Relaxed structures from a DFT study of O on C's site at the Si core of the basal 90° Shockley partial in SiC (P63mc)

They can include metastable forms and reference structures, such as a clean host or a free molecule. Learned potentials proposed many of the starting structures, and made any amorphous part.

The defect in the dipole's cell (C447OSi448), relaxed in r2SCAN:
896
Lattice="19.5527 -20.1928 -1.5565 17.7566 20.1928 1.5522 0 0 12.3107" pbc="T T T"
Si 8.976 -2.384 -0.185
C 8.89 -5.502 -0.063
C 17.579 -17.966 -0.014
Si 19.37 -17.344 -0.01
C 19.455 -15.45 -0.011
Si 15.932 -14.798 -0.013
Si 21.244 -14.819 -0.01
C 15.961 -12.908 -0.016
C 21.289 -12.909 -0.005
Si 14.198 -12.276 -0.014
Si 19.513 -12.287 -0.01
Si 24.852 -12.303 -0.017
C 14.196 -10.403 -0.017
C 19.534 -10.395 -0.002
C 24.871 -10.392 -0.007
Si 12.423 -9.79 -0.016
Si 17.747 -9.767 -0.009
Si 23.09 -9.751 0.03
Si 28.446 -9.757 -0.019
C 12.411 -7.916 -0.02
C 17.725 -7.875 -0.009
C 23.083 -7.841 -0.006
C 28.452 -7.827 -0.011
Si 8.882 -7.351 -0.035
Si 14.171 -7.283 -0.013
Si 19.496 -7.244 -0.008
Si 24.866 -7.193 -0.007
Si 30.243 -7.203 -0.018
C 14.131 -5.406 -0.009
C 19.44 -5.353 -0.007
C 24.834 -5.281 -0.003
C 30.267 -5.285 -0.021
Si 10.645 -4.886 -0.02
Si 5.411 -4.811 -0.021
Si 15.876 -4.75 -0.007
Si 21.204 -4.701 -0.01
Si 32.087 -4.688 -0.012
Si 26.624 -4.614 0.032
C 10.654 -3.054 -0.009
C 5.493 -2.925 -0.019
C 15.775 -2.858 0.001
C 21.086 -2.807 -0.013
C 32.167 -2.782 -0.016
Si 13.99 -2.254 0.003
Si 3.793 -2.239 0.01
Si 19.266 -2.199 -0.005
Si 24.643 -2.112 0.012
Si 30.379 -2.106 -0.029
C 13.785 -0.366 0.027
C 19.055 -0.314 -0.002
C 36.013 -0.305 -0.006
C 26.566 -2.68 0.092
C 4.058 -0.348 0.071
Si 5.933 0.246 0.122
Si 11.991 0.23 0.071
Si 27.169 0.54 0.371
Si 9.406 0.207 1.201
C 8.073 -3.025 1.362
Si 25.078 0.537 1.404
C 8.967 2.099 1.413
C 20.231 -17.985 1.532
C 22.12 -15.48 1.522
C 16.797 -15.438 1.525
Si 18.573 -14.818 1.521
Si 23.916 -14.846 1.522
C 13.32 -12.883 1.527
C 18.603 -12.924 1.515
C 23.951 -12.933 1.527
Si 16.841 -12.286 1.52
C 11.544 -10.41 1.525
C 16.838 -10.402 1.515
C 27.562 -10.403 1.517
Si 9.769 -9.806 1.523
Si 15.07 -9.777 1.52
Si 25.787 -9.745 1.519
C 9.764 -7.941 1.511
C 15.062 -7.894 1.525
C 20.403 -7.863 1.532
C 25.779 -7.822 1.527
Si 11.528 -7.324 1.525
Si 16.825 -7.258 1.528
Si 22.179 -7.208 1.525
Si 27.563 -7.181 1.533
C 6.258 -5.455 1.515
C 11.509 -5.463 1.528
C 16.774 -5.374 1.532
C 22.12 -5.317 1.528
C 27.566 -5.26 1.547
Si 8.031 -4.875 1.457
Si 13.242 -4.787 1.529
Si 18.531 -4.734 1.534
Si 23.897 -4.667 1.533
Si 29.392 -4.652 1.532
C 2.892 -2.871 1.541
C 13.168 -2.896 1.541
C 18.415 -2.838 1.536
C 23.777 -2.775 1.536
C 29.459 -2.755 1.533
Si 6.374 -2.355 1.526
Si 11.397 -2.31 1.526
Si 16.612 -2.219 1.542
Si 21.938 -2.173 1.532
Si 33.121 -2.173 1.527
C 21.692 -0.291 1.53
C 33.362 -0.281 1.5
Si 19.893 0.328 1.54
Si 35.163 0.335 1.524
Si 29.927 0.396 1.523
C 3.354 2.191 1.548
C 14.382 2.178 1.549
C 19.724 2.22 1.542
Si 5.181 2.8 1.544
Si 10.752 2.76 1.515
Si 16.153 2.821 1.545
Si 21.467 2.866 1.54
Si 31.855 2.893 1.543
C 5.247 4.702 1.536
C 10.687 4.662 1.531
C 16.068 4.712 1.542
C 21.394 4.75 1.545
C 31.915 4.779 1.542
Si 7.055 5.313 1.509
Si 12.47 5.317 1.539
Si 17.838 5.355 1.542
Si 28.422 5.459 1.548
C 7.077 7.235 1.528
C 12.445 7.228 1.541
C 17.799 7.25 1.543
C 23.117 7.284 1.547
C 28.421 7.323 1.543
Si 10.657 7.857 1.538
Si 16.015 7.87 1.542
Si 21.341 7.888 1.544
Si 26.647 7.917 1.548
C 10.669 9.775 1.539
C 16.012 9.765 1.543
C 21.33 9.766 1.542
C 26.64 9.778 1.538
Si 14.236 10.403 1.543
Si 19.56 10.396 1.543
Si 24.865 10.384 1.54
C 14.258 12.309 1.546
C 19.575 12.287 1.544
C 24.866 12.252 1.535
Si 16.045 12.93 1.546
Si 21.349 12.899 1.542
C 16.101 14.824 1.549
C 21.392 14.781 1.543
Si 17.896 15.449 1.549
Si 22.179 -12.285 1.551
C 22.216 -10.376 1.64
Si 20.42 -9.762 1.553
Si 27.665 -2.088 1.607
C 11.155 -0.42 1.592
C 1.347 -0.319 1.55
C 16.392 -0.333 1.558
Si 3.154 0.3 1.566
Si 14.57 0.284 1.582
C 30.081 2.289 1.558
C 24.909 2.388 1.551
Si 26.66 2.993 1.602
C 26.661 4.848 1.574
Si 23.145 5.405 1.551
C 18.008 17.345 1.555
Si 16.26 17.993 1.552
C 28.157 -0.235 1.736
C 6.746 -0.519 1.759
C 8.278 -0.524 2.472
Si 8.81 -2.355 2.905
Si 21.22 -14.863 3.047
C 21.239 -12.985 3.033
C 19.453 -10.414 3.04
Si 8.882 -7.339 3.045
C 8.879 -5.478 3.02
Si 10.619 -4.83 3.049
Si 24.685 -2.114 3.044
C 24.41 -0.233 3.001
C 30.82 -0.248 3.014
Si 22.553 0.362 3.049
Si 7.941 2.724 2.972
C 7.952 4.647 3.028
C 17.568 -17.972 3.065
Si 19.358 -17.355 3.068
C 19.434 -15.468 3.063
Si 15.942 -14.786 3.066
C 15.967 -12.901 3.065
Si 14.2 -12.278 3.067
Si 19.478 -12.312 3.051
Si 24.848 -12.291 3.059
C 14.197 -10.405 3.064
C 24.938 -10.39 3.06
Si 12.425 -9.794 3.063
Si 17.7 -9.772 3.053
Si 28.454 -9.755 3.06
C 12.416 -7.926 3.059
C 17.72 -7.88 3.069
C 23.11 -7.771 3.054
C 28.455 -7.825 3.072
Si 14.171 -7.284 3.063
Si 19.501 -7.264 3.07
Si 24.888 -7.168 3.064
Si 30.245 -7.202 3.075
C 14.133 -5.407 3.064
C 19.441 -5.368 3.077
C 24.848 -5.266 3.07
C 30.271 -5.285 3.084
Si 5.412 -4.817 3.065
Si 15.875 -4.748 3.071
Si 21.201 -4.705 3.07
Si 32.094 -4.696 3.074
Si 26.634 -4.606 3.076
C 5.499 -2.939 3.073
C 10.576 -2.935 3.056
C 15.771 -2.855 3.078
C 21.079 -2.814 3.07
C 32.187 -2.801 3.078
C 26.578 -2.678 3.079
Si 3.788 -2.248 3.08
Si 13.98 -2.248 3.085
Si 19.264 -2.2 3.074
Si 30.417 -2.109 3.07
C 13.7 -0.366 3.139
C 3.974 -0.35 3.11
C 19.045 -0.316 3.073
C 36.002 -0.304 3.075
Si 5.766 0.244 3.147
Si 0.505 0.317 3.092
Si 17.246 0.31 3.085
Si 32.564 0.36 3.052
C 6.066 2.137 3.069
C 11.662 2.121 3.086
C 17.069 2.203 3.082
C 22.353 2.248 3.081
C 32.707 2.253 3.076
C 27.524 2.379 3.148
Si 2.488 2.822 3.088
Si 13.453 2.783 3.089
Si 18.824 2.843 3.079
Si 24.069 2.931 3.101
Si 34.481 2.866 3.076
Si 29.274 3 3.093
C 13.377 4.681 3.08
C 18.74 4.73 3.08
C 24.028 4.802 3.101
C 29.296 4.852 3.082
Si 9.758 5.282 3.066
Si 15.158 5.335 3.082
Si 20.499 5.374 3.082
Si 25.78 5.446 3.107
Si 31.065 5.435 3.081
C 9.758 7.211 3.076
C 15.124 7.239 3.081
C 20.463 7.263 3.082
C 25.767 7.312 3.091
Si 7.979 7.87 3.071
Si 13.336 7.861 3.081
Si 18.684 7.878 3.081
Si 23.992 7.905 3.086
Si 29.305 7.919 3.081
C 13.34 9.768 3.082
C 18.675 9.765 3.082
C 23.982 9.771 3.08
Si 11.564 10.421 3.079
Si 16.902 10.399 3.082
Si 22.211 10.391 3.081
C 11.577 12.346 3.084
C 16.923 12.297 3.084
C 22.218 12.271 3.08
Si 18.703 12.918 3.084
Si 23.991 12.87 3.073
Si 13.373 12.952 3.084
C 18.757 14.807 3.086
C 13.418 14.852 3.085
Si 20.542 15.427 3.084
Si 15.227 15.467 3.087
C 15.332 17.365 3.088
Si 18.914 17.978 3.094
Si 23.218 -9.649 3.212
Si 11.821 0.221 3.187
Si 27.875 0.567 3.442
Si 8.34 0.216 4.293
C 8.059 -3.005 4.496
Si 29.969 0.54 4.472
C 8.795 2.085 4.503
C 20.226 -17.985 4.607
C 22.104 -15.471 4.603
C 16.795 -15.441 4.606
Si 18.573 -14.824 4.607
Si 23.9 -14.836 4.597
C 13.317 -12.89 4.607
C 18.607 -12.926 4.606
C 23.889 -12.884 4.597
Si 22.044 -12.443 4.602
Si 16.841 -12.286 4.607
O 21.614 -10.822 4.605
C 11.545 -10.41 4.603
C 16.838 -10.402 4.607
C 27.578 -10.404 4.6
Si 9.77 -9.807 4.598
Si 15.069 -9.776 4.605
Si 20.251 -9.845 4.606
Si 25.814 -9.748 4.603
C 9.765 -7.944 4.584
C 15.059 -7.892 4.604
C 20.427 -7.938 4.607
C 25.779 -7.818 4.608
Si 11.527 -7.322 4.589
Si 16.822 -7.259 4.606
Si 22.195 -7.214 4.607
Si 27.56 -7.17 4.613
C 6.259 -5.461 4.597
C 11.508 -5.457 4.582
C 16.772 -5.374 4.609
C 22.122 -5.317 4.608
C 27.546 -5.235 4.626
Si 8.022 -4.866 4.556
Si 13.249 -4.798 4.603
Si 18.529 -4.734 4.61
Si 23.909 -4.66 4.607
Si 29.348 -4.6 4.609
C 2.894 -2.866 4.621
C 13.183 -2.918 4.613
C 18.413 -2.839 4.613
C 23.81 -2.759 4.599
C 29.343 -2.626 4.605
Si 11.416 -2.363 4.626
Si 6.378 -2.297 4.609
Si 16.613 -2.219 4.617
Si 21.949 -2.171 4.603
Si 33.131 -2.175 4.609
C 1.361 -0.32 4.641
C 16.405 -0.333 4.623
C 21.692 -0.291 4.58
C 33.361 -0.284 4.607
Si 14.596 0.286 4.64
Si 19.891 0.328 4.602
Si 35.158 0.332 4.617
Si 25.118 0.391 4.6
C 3.366 2.187 4.634
C 14.398 2.18 4.623
C 19.719 2.22 4.616
C 24.956 2.288 4.632
C 30.137 2.391 4.621
Si 10.683 2.686 4.598
Si 5.199 2.788 4.63
Si 16.161 2.824 4.621
Si 21.461 2.866 4.617
Si 31.888 2.935 4.617
C 10.655 4.621 4.61
C 5.249 4.7 4.621
C 16.072 4.714 4.619
C 21.392 4.751 4.621
C 26.66 4.835 4.649
C 31.935 4.807 4.618
Si 7.061 5.303 4.59
Si 12.453 5.297 4.616
Si 17.84 5.356 4.62
Si 23.139 5.417 4.627
Si 28.422 5.448 4.631
C 7.073 7.23 4.611
C 12.439 7.216 4.617
C 17.801 7.251 4.62
C 23.113 7.291 4.624
C 28.422 7.316 4.623
Si 10.657 7.857 4.614
Si 16.016 7.87 4.62
Si 21.339 7.891 4.622
Si 26.648 7.915 4.626
C 10.673 9.775 4.616
C 16.012 9.765 4.621
C 21.328 9.768 4.62
C 26.641 9.776 4.616
Si 14.236 10.405 4.62
Si 19.559 10.397 4.621
Si 24.867 10.386 4.617
C 14.257 12.312 4.623
C 19.574 12.286 4.622
C 24.867 12.256 4.612
Si 16.045 12.93 4.623
Si 21.348 12.898 4.62
C 16.1 14.825 4.625
C 21.391 14.779 4.621
Si 17.896 15.45 4.626
C 18.007 17.348 4.632
Si 16.256 17.993 4.629
Si 27.385 -2.056 4.674
C 6.595 -0.399 4.688
Si 3.181 0.296 4.667
Si 26.666 2.975 4.676
C 11.026 -0.533 4.836
C 26.894 -0.227 4.799
C 9.484 -0.552 5.512
Si 23.216 -9.647 5.997
Si 8.976 -2.384 5.97
C 17.573 -17.973 6.142
Si 19.362 -17.356 6.148
C 19.437 -15.469 6.149
Si 15.932 -14.799 6.145
C 15.961 -12.909 6.147
Si 14.198 -12.276 6.145
Si 24.845 -12.289 6.135
C 14.195 -10.402 6.146
C 24.936 -10.389 6.145
Si 12.422 -9.79 6.143
Si 28.454 -9.756 6.144
C 12.41 -7.916 6.137
C 17.721 -7.878 6.144
C 28.455 -7.825 6.148
Si 8.883 -7.352 6.12
Si 14.169 -7.283 6.144
Si 19.502 -7.263 6.145
Si 30.245 -7.202 6.139
C 8.89 -5.503 6.092
C 14.13 -5.406 6.146
C 19.443 -5.367 6.141
C 30.268 -5.285 6.135
Si 10.645 -4.886 6.136
Si 5.411 -4.811 6.134
Si 15.875 -4.75 6.149
Si 21.203 -4.703 6.147
Si 32.088 -4.688 6.144
C 10.654 -3.055 6.146
C 5.493 -2.925 6.136
C 21.085 -2.809 6.145
C 32.167 -2.783 6.139
Si 19.266 -2.199 6.149
Si 30.379 -2.106 6.127
C 24.233 -0.257 6.104
C 36.012 -0.307 6.15
C 30.643 -0.215 6.079
Si 22.489 0.352 6.129
Si 32.496 0.369 6.124
C 11.689 2.122 6.141
Si 7.952 2.727 6.09
C 7.957 4.649 6.125
Si 9.76 5.286 6.144
Si 7.984 7.87 6.146
Si 21.223 -14.864 6.163
C 21.241 -12.985 6.173
Si 19.479 -12.312 6.159
C 19.454 -10.414 6.171
Si 17.701 -9.77 6.158
C 23.11 -7.77 6.16
Si 24.888 -7.166 6.151
C 24.845 -5.263 6.152
Si 26.631 -4.604 6.186
C 15.774 -2.859 6.156
C 26.571 -2.674 6.248
Si 13.989 -2.254 6.158
Si 3.792 -2.238 6.166
Si 24.644 -2.11 6.168
C 13.785 -0.366 6.182
C 4.056 -0.346 6.226
C 19.055 -0.314 6.152
Si 11.991 0.23 6.226
Si 0.499 0.317 6.167
Si 17.241 0.31 6.166
C 6.098 2.145 6.183
C 17.067 2.203 6.162
C 22.344 2.247 6.152
C 32.694 2.254 6.155
C 27.512 2.356 6.228
Si 2.481 2.825 6.167
Si 13.465 2.795 6.153
Si 18.824 2.84 6.159
Si 24.063 2.936 6.155
Si 29.265 2.947 6.176
Si 34.475 2.861 6.158
C 13.383 4.688 6.155
C 18.74 4.728 6.159
C 24.026 4.804 6.159
C 29.289 4.82 6.169
Si 15.161 5.338 6.156
Si 20.5 5.373 6.16
Si 25.78 5.444 6.181
Si 31.058 5.424 6.16
C 9.763 7.213 6.152
C 15.126 7.24 6.158
C 20.463 7.262 6.161
C 25.767 7.311 6.167
Si 13.338 7.86 6.156
Si 18.684 7.878 6.16
Si 23.992 7.904 6.163
Si 29.306 7.92 6.16
C 13.342 9.766 6.158
C 18.674 9.765 6.16
C 23.983 9.771 6.157
Si 11.566 10.416 6.159
Si 16.902 10.399 6.16
Si 22.211 10.391 6.158
C 11.583 12.334 6.163
C 16.922 12.298 6.162
C 22.218 12.27 6.158
Si 13.376 12.949 6.164
Si 18.703 12.918 6.161
Si 23.992 12.867 6.153
C 13.423 14.849 6.167
C 18.757 14.809 6.164
Si 20.542 15.43 6.163
Si 15.23 15.466 6.166
C 15.338 17.363 6.169
Si 18.916 17.978 6.174
Si 5.933 0.246 6.278
Si 27.169 0.54 6.527
Si 9.406 0.207 7.356
C 8.073 -3.026 7.518
C 22.216 -10.376 7.57
Si 8.031 -4.875 7.612
Si 25.078 0.537 7.56
C 8.967 2.098 7.567
C 20.23 -17.985 7.689
C 22.12 -15.48 7.691
C 16.797 -15.438 7.684
Si 18.573 -14.818 7.688
Si 23.916 -14.846 7.676
C 13.32 -12.883 7.685
C 18.603 -12.924 7.694
C 23.951 -12.933 7.671
Si 16.842 -12.286 7.689
Si 22.179 -12.285 7.656
C 11.544 -10.41 7.683
C 16.838 -10.402 7.694
C 27.562 -10.403 7.684
Si 9.769 -9.806 7.679
Si 15.07 -9.777 7.689
Si 20.42 -9.762 7.659
Si 25.786 -9.745 7.686
C 9.764 -7.941 7.667
C 15.062 -7.894 7.681
C 20.404 -7.863 7.682
C 25.779 -7.822 7.687
Si 11.528 -7.324 7.681
Si 16.825 -7.258 7.684
Si 22.18 -7.208 7.69
Si 27.562 -7.18 7.692
C 6.258 -5.455 7.671
C 11.509 -5.463 7.684
C 16.774 -5.374 7.686
C 22.12 -5.317 7.69
C 27.565 -5.26 7.702
Si 13.243 -4.787 7.685
Si 18.531 -4.734 7.684
Si 23.897 -4.667 7.689
Si 29.392 -4.652 7.689
C 2.892 -2.871 7.697
C 13.168 -2.896 7.697
C 18.415 -2.838 7.688
C 23.777 -2.775 7.691
C 29.459 -2.755 7.689
Si 6.374 -2.356 7.681
Si 11.397 -2.31 7.681
Si 16.612 -2.219 7.696
Si 21.938 -2.173 7.689
Si 33.12 -2.174 7.683
C 11.156 -0.42 7.747
C 1.346 -0.319 7.707
C 16.392 -0.333 7.713
C 21.692 -0.291 7.686
C 33.36 -0.283 7.656
Si 3.153 0.3 7.723
Si 14.57 0.284 7.738
Si 19.893 0.328 7.695
Si 35.16 0.331 7.68
Si 29.926 0.396 7.68
C 3.352 2.192 7.706
C 14.382 2.177 7.705
C 19.724 2.22 7.697
C 30.08 2.289 7.714
C 24.909 2.389 7.707
Si 5.178 2.803 7.697
Si 10.752 2.759 7.67
Si 16.153 2.821 7.701
Si 21.467 2.866 7.695
Si 31.854 2.892 7.7
C 5.241 4.71 7.685
C 10.688 4.662 7.686
C 16.068 4.712 7.697
C 21.394 4.75 7.7
C 26.662 4.848 7.729
C 31.915 4.778 7.699
Si 7.054 5.316 7.661
Si 12.47 5.317 7.694
Si 17.838 5.355 7.698
Si 23.145 5.405 7.706
Si 28.422 5.459 7.704
C 7.07 7.237 7.675
C 12.447 7.227 7.696
C 17.799 7.25 7.698
C 23.117 7.284 7.702
C 28.422 7.323 7.698
Si 10.659 7.857 7.693
Si 16.015 7.87 7.698
Si 21.341 7.888 7.699
Si 26.648 7.917 7.703
C 10.674 9.775 7.699
C 16.011 9.765 7.699
C 21.33 9.766 7.697
C 26.641 9.778 7.694
Si 14.235 10.403 7.699
Si 19.56 10.396 7.698
Si 24.866 10.384 7.695
C 14.257 12.309 7.702
C 19.574 12.287 7.699
C 24.866 12.252 7.69
Si 16.045 12.929 7.702
Si 21.349 12.899 7.697
C 16.1 14.824 7.704
C 21.392 14.781 7.698
Si 17.896 15.449 7.705
C 18.008 17.345 7.71
Si 16.259 17.992 7.707
Si 27.665 -2.088 7.764
Si 26.66 2.993 7.758
C 6.746 -0.52 7.913
C 28.157 -0.236 7.893
C 8.278 -0.524 8.626
Si 8.81 -2.355 9.061
Si 7.941 2.724 9.126
C 17.574 -17.966 9.221
Si 19.367 -17.343 9.225
C 19.452 -15.449 9.223
Si 15.943 -14.785 9.225
Si 21.242 -14.818 9.22
C 15.967 -12.9 9.227
C 21.288 -12.908 9.212
Si 14.2 -12.278 9.226
Si 19.512 -12.287 9.22
Si 24.854 -12.305 9.21
C 14.198 -10.405 9.227
C 19.533 -10.395 9.213
C 24.873 -10.393 9.212
Si 12.426 -9.794 9.222
Si 17.746 -9.769 9.22
Si 23.09 -9.751 9.179
Si 28.445 -9.756 9.223
C 12.417 -7.926 9.215
C 17.724 -7.876 9.221
C 23.084 -7.841 9.22
C 28.452 -7.826 9.231
Si 8.882 -7.338 9.201
Si 14.173 -7.284 9.219
Si 19.496 -7.245 9.222
Si 24.867 -7.194 9.222
Si 30.243 -7.203 9.232
C 8.879 -5.478 9.175
C 14.134 -5.407 9.22
C 19.438 -5.354 9.225
C 24.836 -5.284 9.224
C 30.269 -5.286 9.24
Si 5.411 -4.817 9.22
Si 10.619 -4.83 9.204
Si 15.876 -4.748 9.226
Si 21.202 -4.703 9.227
Si 32.093 -4.696 9.23
Si 26.627 -4.616 9.231
C 5.499 -2.939 9.228
C 10.576 -2.935 9.211
C 15.772 -2.855 9.233
C 21.08 -2.812 9.228
C 32.186 -2.801 9.234
C 26.574 -2.684 9.234
Si 3.788 -2.248 9.236
Si 13.981 -2.248 9.24
Si 19.264 -2.201 9.229
Si 24.684 -2.115 9.2
Si 30.416 -2.11 9.226
C 19.045 -0.317 9.227
C 36.002 -0.304 9.231
C 24.41 -0.234 9.157
C 30.82 -0.248 9.17
Si 0.505 0.317 9.249
Si 17.246 0.31 9.241
Si 22.553 0.362 9.204
Si 32.563 0.359 9.208
C 6.066 2.137 9.22
C 11.662 2.121 9.241
C 17.069 2.203 9.237
C 22.353 2.248 9.236
C 32.707 2.253 9.232
Si 13.453 2.783 9.245
Si 18.824 2.843 9.234
Si 34.481 2.866 9.233
Si 29.274 2.999 9.249
C 7.951 4.647 9.179
C 13.377 4.681 9.236
C 18.74 4.73 9.236
C 29.296 4.851 9.238
Si 9.758 5.282 9.219
Si 15.158 5.335 9.237
Si 20.499 5.374 9.238
Si 31.065 5.435 9.238
C 9.758 7.211 9.228
C 15.124 7.239 9.237
C 20.463 7.263 9.238
C 25.767 7.312 9.246
Si 7.978 7.87 9.223
Si 13.336 7.861 9.237
Si 18.684 7.878 9.237
Si 23.992 7.905 9.241
Si 29.305 7.919 9.238
C 13.34 9.768 9.239
C 18.675 9.765 9.237
C 23.982 9.771 9.235
Si 11.563 10.421 9.239
Si 16.902 10.399 9.238
Si 22.211 10.391 9.236
C 11.577 12.345 9.241
C 16.923 12.297 9.24
C 22.218 12.271 9.235
Si 18.703 12.918 9.239
Si 23.991 12.87 9.229
Si 13.373 12.952 9.24
C 18.757 14.807 9.242
C 13.418 14.852 9.241
Si 20.542 15.427 9.24
Si 15.227 15.467 9.243
C 15.332 17.365 9.244
C 13.7 -0.366 9.295
C 3.974 -0.35 9.265
Si 5.766 0.244 9.3
Si 11.821 0.221 9.342
C 27.524 2.378 9.304
Si 2.488 2.822 9.253
Si 24.069 2.931 9.256
C 24.028 4.802 9.256
Si 25.78 5.446 9.263
Si 18.914 17.977 9.25
Si 27.875 0.566 9.599
Si 8.34 0.217 10.448
Si 29.969 0.54 10.628
C 9.765 -7.944 10.739
Si 11.527 -7.321 10.744
C 11.508 -5.457 10.737
Si 8.022 -4.866 10.711
C 8.059 -3.004 10.651
C 21.693 -0.29 10.735
C 8.795 2.085 10.657
Si 7.062 5.3 10.742
C 20.231 -17.98 10.762
Si 22.037 -17.358 10.766
C 22.118 -15.459 10.759
C 16.802 -15.436 10.761
Si 18.582 -14.81 10.762
Si 23.919 -14.843 10.752
C 13.314 -12.891 10.762
C 18.624 -12.912 10.761
C 23.955 -12.932 10.752
Si 16.855 -12.283 10.762
Si 22.181 -12.287 10.758
C 11.543 -10.41 10.758
C 16.865 -10.399 10.762
C 22.2 -10.388 10.76
C 27.542 -10.404 10.755
Si 9.768 -9.807 10.754
Si 15.084 -9.776 10.76
Si 20.417 -9.762 10.761
Si 25.76 -9.748 10.758
C 15.064 -7.892 10.759
C 20.398 -7.861 10.762
C 25.766 -7.825 10.763
Si 16.828 -7.259 10.762
Si 22.177 -7.226 10.762
Si 27.551 -7.175 10.768
C 6.259 -5.461 10.752
C 16.774 -5.373 10.764
C 22.129 -5.325 10.764
C 27.54 -5.24 10.781
Si 13.249 -4.798 10.759
Si 18.528 -4.729 10.765
Si 23.907 -4.665 10.762
Si 29.344 -4.602 10.765
C 2.894 -2.866 10.776
C 13.183 -2.918 10.768
C 18.412 -2.836 10.768
C 23.811 -2.762 10.754
C 29.34 -2.628 10.761
Si 11.416 -2.363 10.781
Si 6.378 -2.296 10.764
Si 16.612 -2.218 10.772
Si 21.95 -2.169 10.758
Si 33.132 -2.174 10.764
Si 27.382 -2.061 10.829
C 6.595 -0.399 10.842
C 1.362 -0.319 10.797
C 16.405 -0.332 10.779
C 33.363 -0.282 10.762
Si 3.182 0.296 10.824
Si 14.595 0.287 10.795
Si 19.891 0.327 10.757
Si 35.161 0.335 10.773
Si 25.118 0.39 10.755
C 3.369 2.185 10.793
C 14.397 2.18 10.778
C 19.719 2.219 10.772
C 24.956 2.287 10.788
C 30.138 2.391 10.777
Si 10.683 2.687 10.753
Si 5.201 2.786 10.783
Si 16.161 2.824 10.776
Si 21.461 2.865 10.772
Si 31.888 2.935 10.774
Si 26.666 2.975 10.831
C 10.654 4.622 10.765
C 5.254 4.692 10.77
C 16.072 4.714 10.775
C 21.392 4.751 10.776
C 26.659 4.835 10.804
C 31.935 4.807 10.775
Si 12.452 5.297 10.771
Si 17.84 5.356 10.775
Si 23.138 5.417 10.782
Si 28.422 5.448 10.787
C 7.08 7.227 10.758
C 12.437 7.217 10.773
C 17.801 7.251 10.776
C 23.113 7.291 10.779
C 28.421 7.316 10.779
Si 10.654 7.858 10.77
Si 16.016 7.87 10.775
Si 21.339 7.891 10.777
Si 26.647 7.915 10.782
C 10.668 9.775 10.777
C 16.012 9.765 10.776
C 21.328 9.767 10.775
C 26.64 9.776 10.771
Si 14.237 10.405 10.776
Si 19.559 10.397 10.776
Si 24.866 10.386 10.772
C 14.257 12.312 10.778
C 19.574 12.286 10.777
C 24.867 12.256 10.767
Si 16.045 12.93 10.779
Si 21.348 12.898 10.775
C 16.1 14.825 10.781
C 21.391 14.779 10.777
Si 17.896 15.45 10.782
C 18.007 17.348 10.788
Si 16.256 17.993 10.785
C 11.025 -0.533 10.991
C 26.893 -0.23 10.954
C 9.483 -0.552 11.667
C 30.644 -0.215 12.234
Si 7.952 2.727 12.245
C 24.233 -0.258 12.259
Si 0.501 0.321 12.323
Si 17.241 0.31 12.321
Si 22.489 0.353 12.285
Si 32.498 0.371 12.28
C 6.099 2.144 12.339
C 11.688 2.122 12.297
C 17.067 2.203 12.318
C 22.344 2.248 12.307
C 32.697 2.256 12.311
Si 13.465 2.795 12.308
Si 18.824 2.84 12.314
Si 24.063 2.936 12.31
Si 29.265 2.947 12.331
Si 34.48 2.866 12.313
C 7.956 4.65 12.281
C 13.382 4.689 12.311
C 18.74 4.728 12.315
C 24.025 4.804 12.314
C 29.288 4.82 12.324
Si 9.759 5.286 12.299
Si 15.16 5.338 12.312
Si 20.5 5.373 12.316
Si 25.779 5.444 12.336
Si 31.057 5.424 12.315
C 9.759 7.214 12.307
C 15.126 7.24 12.313
C 20.463 7.262 12.316
C 25.766 7.311 12.323
Si 7.978 7.869 12.302
Si 13.337 7.86 12.311
Si 18.684 7.878 12.315
Si 23.992 7.904 12.318
Si 29.304 7.92 12.315
C 13.342 9.766 12.313
C 18.675 9.765 12.315
C 23.982 9.771 12.312
Si 11.566 10.416 12.314
Si 16.903 10.399 12.316
Si 22.211 10.391 12.314
C 11.583 12.334 12.318
C 16.923 12.298 12.317
C 22.218 12.27 12.313
Si 13.376 12.949 12.319
Si 18.703 12.918 12.317
Si 23.992 12.867 12.308
C 13.423 14.849 12.323
C 18.757 14.809 12.319
Si 20.542 15.43 12.318
Si 15.23 15.466 12.321
C 15.338 17.364 12.325
Si 18.916 17.978 12.33
C 27.511 2.356 12.383
